Relaxed structures: Fm-3m BaF2(111) on C2/c Bi2Se3O10(110)

8 cells of BaF2(111) on 2 of Bi2Se3O10(110), with [10-1] along [1-10]; the film is strained by +4.2% and −4.2% in the plane and +0.3% along its normal. The learned potential PET-MAD placed the film on the substrate, for up to three pairs of terminations. DFT then relaxed up to 6 Å on each side of the interface, with the rest of the substrate held and the rest of the film rigid, and the same atoms of each slab alone.

The interface (48 Ba, 24 Bi, 96 F, 120 O and 36 Se atoms), relaxed in r2SCAN+rVV10:
324
Lattice="-3.0391 8.1587 0 -13.0181 -8.1587 0 0 0 56" pbc="T T F"
O -6.872 -4.189 7.541
O -1.883 3.97 7.541
Se -13.963 -2.821 7.963
Se -5.935 -2.821 7.963
O -12.4 -3.33 8.16
O -7.41 4.829 8.16
O -9.742 -3.438 8.819
O -4.752 4.721 8.819
Se -10.064 -1.758 8.973
Se -5.075 6.401 8.973
O -14.143 -0.119 9.314
O -6.114 -0.119 9.314
O -11.517 0.771 9.313
O -3.488 0.771 9.313
Bi -8.004 -4.725 9.417
O -8.553 -1.164 9.406
Bi -3.015 3.434 9.417
O -3.563 6.994 9.406
O -14.424 -2.965 9.701
O -6.395 -2.965 9.701
O -10.35 -5.757 10.046
Se -12.982 0.798 10.039
Se -4.953 0.798 10.039
O -5.36 2.402 10.046
O -8.94 2.332 10.098
O -0.912 2.332 10.098
O -10.957 -1.88 10.459
O -5.968 6.279 10.459
Bi -11.898 -3.909 10.614
Bi -6.909 4.25 10.614
Bi -15.187 -1.369 11.13
Bi -7.158 -1.369 11.13
O -8.279 -3.397 11.419
O -3.29 4.762 11.419
O -13.032 0.241 11.6
O -5.004 0.241 11.6
Se -9.056 1.764 11.653
Se -1.027 1.764 11.653
O -8.899 0.129 11.778
O -0.87 0.129 11.778
O -13.074 -2.701 12.202
O -5.045 -2.701 12.202
O -10.578 2.006 12.235
O -2.549 2.007 12.235
O -12.856 -5.631 12.475
O -10.607 -3.99 12.523
O -7.866 2.527 12.475
O -5.617 4.169 12.523
Se -9.011 -3.726 12.961
Bi -11.219 -0.469 13.04
Bi -3.19 -0.469 13.04
Se -4.022 4.433 12.961
O -9.111 -2.052 13.48
O -4.122 6.107 13.48
Se -13.051 -3.212 13.878
O -14.834 -0.143 13.887
O -6.806 -0.143 13.887
Se -8.062 4.947 13.878
O -14.71 -2.988 14.194
O -6.681 -2.988 14.194
O -12.415 1.033 14.202
O -4.387 1.033 14.202
Se -11.035 -6.902 14.518
O -12.29 -1.812 14.509
O -4.262 -1.812 14.509
Se -6.045 1.257 14.518
O -9.985 0.097 14.916
O -1.956 0.097 14.916
Bi -7.921 -1.498 15.333
Bi -2.931 6.66 15.333
Se -10.06 1.76 15.504
Se -2.031 1.76 15.504
O -8.666 -3.925 15.846
O -3.677 4.234 15.846
O -13.39 -6.274 15.871
O -8.401 1.884 15.871
O -11.405 -4.386 16.081
O -6.415 3.772 16.081
O -13.999 0.757 16.21
O -5.971 0.757 16.21
Se -10.036 -3.751 16.756
O -14.136 -2.189 16.799
O -6.107 -2.188 16.799
Se -5.046 4.408 16.756
O -10.121 -2.109 16.955
O -10.82 1.45 17.008
O -2.792 1.45 17.008
O -5.132 6.05 16.955
Bi -11.935 -0.517 17.256
Bi -3.906 -0.517 17.256
Bi -12.151 -6.226 17.746
Bi -7.161 1.933 17.746
O -13.964 -4.634 18.047
O -8.276 -0.033 17.994
O -0.247 -0.033 17.994
O -8.975 3.525 18.047
O -9.95 -4.554 18.203
Se -14.05 -2.991 18.246
Se -6.021 -2.991 18.246
O -4.961 3.605 18.203
O -13.126 0.659 18.792
O -5.097 0.659 18.792
O -12.681 -2.356 18.921
O -4.652 -2.356 18.921
O -10.695 -0.468 19.131
O -2.667 -0.468 19.131
O -7.391 -2.817 19.156
O -2.401 5.341 19.156
Se -9.037 -0.344 19.498
Se -1.008 -0.344 19.498
Bi -11.175 2.915 19.669
Bi -3.147 2.915 19.669
O -9.111 1.319 20.086
O -1.083 1.319 20.086
O -11.795 -4.931 20.493
Se -13.051 0.159 20.485
Se -5.022 0.159 20.485
O -6.806 3.228 20.493
O -9.376 -3.755 20.808
O -14.71 0.384 20.8
O -6.681 0.384 20.8
O -4.387 4.404 20.808
Se -11.035 -3.531 21.124
O -12.29 1.56 21.115
O -4.262 1.56 21.115
Se -6.045 4.628 21.124
O -9.985 3.468 21.522
O -1.956 3.468 21.522
Bi -12.902 -6.305 21.958
Bi -7.916 1.885 21.954
Se -6.954 -3.032 22.062
Se -2.108 5.163 22.083
O -5.318 -2.996 22.493
O -13.535 -2.732 22.537
O -3.543 7.658 22.541
O -8.66 -0.435 22.583
O -11.366 -0.872 22.74
O -11.024 -4.037 22.79
O -5.977 4.086 22.783
O -3.139 -1.058 22.889
O -7.838 -3.298 23.517
Se -10.038 -0.239 23.473
O -6.146 1.271 23.459
O -2.921 4.814 23.548
Se -1.79 -0.404 23.577
O -1.939 1.251 23.734
O -10.123 1.403 23.66
Bi -3.955 2.711 23.667
O -11.249 -6.92 23.866
Bi -9.024 -5.383 23.944
Bi -12.109 -2.733 24.381
O -5.973 -1.252 24.391
Bi -7.072 5.222 24.377
O -8.279 3.373 24.688
O -13.244 -4.699 24.764
Se -5.922 0.345 24.826
O -9.948 -1.011 24.924
O -4.587 7.018 25.022
O -5.362 3.673 25.147
O -13.846 -1.119 25.188
O -10.103 -3.867 25.254
Se -13.919 0.533 25.331
O -4.392 0.783 25.258
O -12.394 1.16 25.591
O -2.78 3.126 25.563
O -7.709 -4.71 25.722
Bi -7.931 -2.343 25.674
O -7.057 0.553 25.971
Se -1.128 2.761 26.022
Se -9.05 3.336 26.218
Bi -2.779 5.461 26.24
O -11.907 -7.266 26.534
O -5.947 -3.131 26.541
O -11.711 -2.718 26.856
Se -5.293 3.198 26.859
Se -10.507 -3.85 27.042
O -14.199 -4.101 27.135
O -6.824 3.597 27.335
O -4.452 4.654 27.328
O -9.137 -2.934 27.511
F -2.491 6.131 28.302
F -7.975 -0.448 28.82
F -0.777 1.665 28.903
F -9.534 3.535 28.899
F -3.623 -1.347 29.046
F -12.345 0.641 28.994
F -5.034 2.647 29.2
F -10.893 -3.599 29.269
Ba -6.04 -2.121 29.645
Ba -10.399 -1.061 29.643
Ba -14.794 0.106 29.669
Ba -7.535 1.956 29.716
Ba -13.338 -4.129 29.805
Ba -3.129 1.003 29.824
Ba -8.806 -5.179 29.865
Ba -4.832 5.167 29.915
F -12.975 -1.692 30.589
F -11.376 -5.767 30.715
F -8.432 -2.708 30.684
F -1.126 -0.617 30.704
F -5.599 0.293 30.659
F -9.934 1.309 30.692
F -2.729 3.586 30.675
F -7.18 4.405 30.699
F -10.437 -1.103 32.335
F -8.87 -5.186 32.447
F -13.304 -4.147 32.434
F -6.027 -2.117 32.37
F -14.794 -0.055 32.377
F -3.132 0.974 32.41
F -7.532 1.958 32.394
F -4.697 5.057 32.509
Ba -11.331 -5.798 33.34
Ba -8.457 -2.728 33.307
Ba -12.854 -1.703 33.285
Ba -1.166 -0.68 33.349
Ba -5.588 0.307 33.3
Ba -9.959 1.314 33.328
Ba -2.723 3.398 33.347
Ba -7.138 4.393 33.338
F -10.896 -3.366 34.228
F -3.627 -1.327 34.228
F -8.021 -0.307 34.228
F -12.416 0.713 34.228
F -0.753 1.733 34.228
F -5.147 2.753 34.228
F -9.541 3.772 34.228
F -2.272 5.812 34.228
F -11.327 -5.83 35.993
F -8.453 -2.771 35.993
F -12.847 -1.751 35.993
F -1.184 -0.731 35.993
F -5.578 0.289 35.993
F -9.972 1.308 35.993
F -2.703 3.348 35.993
F -7.098 4.368 35.993
Ba -10.886 -3.409 36.893
Ba -3.617 -1.369 36.893
Ba -8.011 -0.349 36.893
Ba -12.405 0.671 36.893
Ba -0.742 1.69 36.893
Ba -5.136 2.71 36.893
Ba -9.53 3.73 36.893
Ba -2.262 5.77 36.893
F -8.925 -5.066 37.793
F -13.319 -4.046 37.793
F -6.05 -2.007 37.793
F -10.444 -0.987 37.793
F -14.839 0.033 37.793
F -3.176 1.053 37.793
F -7.57 2.073 37.793
F -4.695 5.132 37.793
F -10.876 -3.451 39.557
F -3.607 -1.411 39.557
F -8.001 -0.391 39.557
F -12.395 0.629 39.557
F -0.732 1.648 39.557
F -5.126 2.668 39.557
F -9.52 3.688 39.557
F -2.252 5.728 39.557
Ba -8.914 -5.108 40.457
Ba -13.308 -4.089 40.457
Ba -6.04 -2.049 40.457
Ba -10.434 -1.029 40.457
Ba -14.828 -0.009 40.457
Ba -3.165 1.011 40.457
Ba -7.559 2.03 40.457
Ba -4.685 5.09 40.457
F -11.348 -5.746 41.357
F -8.473 -2.687 41.357
F -12.867 -1.667 41.357
F -1.204 -0.647 41.357
F -5.599 0.373 41.357
F -9.993 1.393 41.357
F -2.724 3.432 41.357
F -7.118 4.452 41.357
F -8.904 -5.151 43.122
F -13.299 -4.131 43.122
F -6.03 -2.091 43.122
F -10.424 -1.071 43.122
F -14.818 -0.051 43.122
F -3.155 0.969 43.122
F -7.549 1.988 43.122
F -4.675 5.048 43.122
Ba -11.346 -5.778 44.033
Ba -8.472 -2.718 44.033
Ba -12.866 -1.698 44.033
Ba -1.203 -0.678 44.033
Ba -5.597 0.341 44.033
Ba -9.991 1.361 44.033
Ba -2.723 3.401 44.033
Ba -7.117 4.421 44.033
F -10.903 -3.348 44.953
F -3.634 -1.308 44.953
F -8.028 -0.288 44.953
F -12.422 0.732 44.953
F -0.759 1.752 44.953
F -5.154 2.771 44.953
F -9.548 3.791 44.953
F -2.279 5.831 44.953
F -11.336 -5.814 46.674
F -8.461 -2.754 46.674
F -12.855 -1.734 46.674
F -1.192 -0.714 46.674
F -5.586 0.306 46.674
F -9.981 1.325 46.674
F -2.712 3.365 46.674
F -7.106 4.385 46.674
Ba -10.895 -3.395 47.594
Ba -3.627 -1.355 47.594
Ba -8.021 -0.335 47.594
Ba -12.415 0.685 47.594
Ba -0.752 1.704 47.594
Ba -5.146 2.724 47.594
Ba -9.54 3.744 47.594
Ba -2.272 5.784 47.594
F -8.927 -5.06 48.427
F -13.321 -4.04 48.427
F -6.052 -2.001 48.427
F -10.446 -0.981 48.427
F -14.84 0.039 48.427
F -3.177 1.059 48.427
F -7.571 2.079 48.427
F -4.697 5.138 48.427

The strained slab of Fm-3m BaF2(111) alone (48 Ba and 96 F atoms), relaxed in r2SCAN+rVV10:
144
Lattice="-3.0391 8.1587 0 -13.0181 -8.1587 0 0 0 33.6" pbc="T T F"
F -10.856 -3.446 7.05
F -3.59 -1.406 7.05
F -9.501 3.692 7.05
F -2.234 5.734 7.048
F -7.983 -0.388 7.051
F -12.377 0.633 7.05
F -0.715 1.653 7.05
F -5.104 2.67 7.053
Ba -8.892 -5.115 7.881
Ba -13.286 -4.096 7.881
Ba -6.017 -2.057 7.881
Ba -10.412 -1.036 7.881
Ba -14.807 -0.016 7.88
Ba -3.146 1.006 7.878
Ba -7.538 2.023 7.882
Ba -4.662 5.084 7.881
F -11.324 -5.754 8.801
F -8.449 -2.695 8.801
F -12.843 -1.675 8.8
F -1.182 -0.654 8.799
F -5.576 0.364 8.801
F -9.969 1.386 8.801
F -2.699 3.426 8.801
F -7.093 4.444 8.799
F -8.881 -5.153 10.523
F -13.274 -4.133 10.523
F -6.005 -2.093 10.522
F -10.4 -1.073 10.523
F -14.795 -0.052 10.522
F -3.132 0.968 10.523
F -7.526 1.987 10.523
F -4.651 5.046 10.522
Ba -11.318 -5.785 11.442
Ba -8.444 -2.724 11.441
Ba -12.838 -1.705 11.442
Ba -1.176 -0.684 11.441
Ba -5.569 0.335 11.442
Ba -9.963 1.355 11.442
Ba -2.694 3.395 11.442
Ba -7.088 4.414 11.441
F -10.88 -3.351 12.353
F -3.611 -1.311 12.353
F -8.005 -0.291 12.353
F -12.399 0.729 12.353
F -0.737 1.749 12.353
F -5.131 2.768 12.353
F -9.525 3.788 12.353
F -2.256 5.828 12.353
F -11.311 -5.814 14.117
F -8.437 -2.755 14.117
F -12.831 -1.735 14.117
F -1.168 -0.715 14.117
F -5.562 0.305 14.117
F -9.956 1.324 14.117
F -2.687 3.364 14.117
F -7.081 4.384 14.117
Ba -10.869 -3.393 15.017
Ba -3.6 -1.353 15.017
Ba -7.995 -0.333 15.017
Ba -12.389 0.687 15.017
Ba -0.726 1.706 15.017
Ba -5.12 2.726 15.017
Ba -9.514 3.746 15.017
Ba -2.245 5.786 15.017
F -8.909 -5.05 15.917
F -13.303 -4.03 15.917
F -6.034 -1.991 15.917
F -10.428 -0.971 15.917
F -14.822 0.049 15.917
F -3.159 1.069 15.917
F -7.554 2.089 15.917
F -4.679 5.148 15.917
F -10.859 -3.435 17.682
F -3.591 -1.395 17.682
F -7.985 -0.375 17.682
F -12.379 0.644 17.682
F -0.716 1.664 17.682
F -5.11 2.684 17.682
F -9.504 3.704 17.682
F -2.236 5.744 17.682
Ba -8.898 -5.093 18.582
Ba -13.292 -4.073 18.582
Ba -6.023 -2.033 18.582
Ba -10.418 -1.013 18.582
Ba -14.812 0.007 18.582
Ba -3.149 1.026 18.582
Ba -7.543 2.046 18.582
Ba -4.668 5.106 18.582
F -11.332 -5.73 19.482
F -8.457 -2.671 19.482
F -12.851 -1.651 19.482
F -1.188 -0.631 19.482
F -5.582 0.389 19.482
F -9.977 1.409 19.482
F -2.708 3.448 19.482
F -7.102 4.468 19.482
F -8.888 -5.135 21.247
F -13.282 -4.115 21.247
F -6.014 -2.075 21.247
F -10.408 -1.055 21.247
F -14.802 -0.035 21.247
F -3.139 0.984 21.247
F -7.533 2.004 21.247
F -4.659 5.064 21.247
Ba -11.33 -5.762 22.157
Ba -8.456 -2.702 22.157
Ba -12.85 -1.683 22.157
Ba -1.187 -0.663 22.157
Ba -5.581 0.357 22.157
Ba -9.975 1.377 22.157
Ba -2.706 3.417 22.157
Ba -7.101 4.437 22.157
F -10.887 -3.332 23.077
F -3.618 -1.292 23.077
F -8.012 -0.272 23.077
F -12.406 0.748 23.077
F -0.743 1.767 23.077
F -5.137 2.787 23.077
F -9.531 3.807 23.077
F -2.263 5.847 23.077
F -11.319 -5.798 24.799
F -8.445 -2.738 24.799
F -12.839 -1.718 24.799
F -1.176 -0.699 24.799
F -5.57 0.321 24.799
F -9.964 1.341 24.799
F -2.696 3.381 24.799
F -7.09 4.401 24.799
Ba -10.879 -3.379 25.718
Ba -3.61 -1.339 25.718
Ba -8.005 -0.319 25.718
Ba -12.399 0.701 25.718
Ba -0.736 1.72 25.718
Ba -5.13 2.74 25.718
Ba -9.524 3.76 25.718
Ba -2.255 5.8 25.718
F -8.91 -5.044 26.552
F -13.305 -4.025 26.552
F -6.036 -1.985 26.552
F -10.43 -0.965 26.552
F -14.824 0.055 26.552
F -3.161 1.075 26.552
F -7.555 2.094 26.552
F -4.681 5.154 26.552
